Relaxed crystal structures

Th3Fe14Be (P-62m), relaxed in r2SCAN:
{"group": "P-62m", "cell": {"a": 8.815, "c": 4.041}, "sites": [["Th", "3f", 0.3355, 0, 0], ["Be", "1a", 0, 0, 0], ["Fe", "2c", "1/3", "2/3", 0], ["Fe", "3f", 0.6743, 0, 0], ["Fe", "3g", 0.8369, 0, 0.5], ["Fe", "6k", 0.166, 0.668, 0.5]]}

ThTi2Fe9 (R-3m), relaxed in r2SCAN:
{"group": "R-3m", "cell": {"a": 4.976, "c": 23.885}, "sites": [["Th", "3a", 0, 0, 0], ["Ti", "6c", 0, 0, 0.1453], ["Fe", "3b", 0, 0, 0.5], ["Fe", "6c", 0, 0, 0.333], ["Fe", "18h", 0.5013, 0.4987, 0.0869]]}

Th2Fe9Si (P3m1), relaxed in r2SCAN:
{"group": "P3m1", "cell": {"a": 5.183, "c": 7.906}, "sites": [["Th", "1a", 0, 0, 0], ["Th", "1a", 0, 0, 0.497], ["Fe", "1b", "1/3", "2/3", 0.5013], ["Fe", "1b", "1/3", "2/3", 0.9853], ["Fe", "1c", "2/3", "1/3", 0.5018], ["Fe", "3d", 0.4997, 0.5003, 0.7539], ["Fe", "3d", 0.5009, 0.4991, 0.2469], ["Si", "1c", "2/3", "1/3", 0.0004]]}

ThHf2Fe9 (P63/mmc), relaxed in r2SCAN:
{"group": "P6_3/mmc", "cell": {"a": 5.031, "c": 16.194}, "sites": [["Th", "2c", "1/3", "2/3", 0.25], ["Hf", "4f", "1/3", "2/3", 0.0344], ["Fe", "2a", 0, 0, 0], ["Fe", "2b", 0, 0, 0.25], ["Fe", "2d", "1/3", "2/3", 0.75], ["Fe", "12k", 0.8325, 0.665, 0.1216]]}

ThHf2Fe9 (R3m), relaxed in r2SCAN:
{"group": "R3m", "cell": {"a": 4.975, "c": 24.805}, "sites": [["Th", "3a", 0, 0, 0.1875], ["Hf", "3a", 0, 0, 0.318], ["Hf", "3a", 0, 0, 0.6947], ["Fe", "3a", 0, 0, 0.8081], ["Fe", "3a", 0, 0, 0.004], ["Fe", "3a", 0, 0, 0.5021], ["Fe", "9b", 0.499, 0.501, 0.2563], ["Fe", "9b", 0.5014, 0.4986, 0.7514]]}
